Relaxed crystal structures

UPt3 (P63/mmc), relaxed in PBEsol:
{"group": "P6_3/mmc", "cell": {"a": 5.671, "c": 4.96}, "sites": [["U", "2c", "1/3", "2/3", 0.25], ["Pt", "6h", 0.8347, 0.6694, 0.25]]}

NpPt3 (P63/mmc), relaxed in PBEsol:
{"group": "P6_3/mmc", "cell": {"a": 5.723, "c": 4.847}, "sites": [["Np", "2c", "1/3", "2/3", 0.25], ["Pt", "6h", 0.8369, 0.6738, 0.25]]}

TaPt3 (Pmmn), relaxed in r2SCAN:
{"group": "Pmmn", "origin": 2, "cell": {"a": 5.564, "b": 13.744, "c": 4.895}, "sites": [["Ta", "2a", 0.25, 0.25, 0.0057], ["Ta", "4e", 0.25, 0.5855, 0.6666], ["Pt", "2b", 0.25, 0.75, 0.9747], ["Pt", "4e", 0.25, 0.4146, 0.3375], ["Pt", "4f", 0.0023, 0.25, 0.5101], ["Pt", "8g", 0.0013, 0.4178, 0.8352]]}
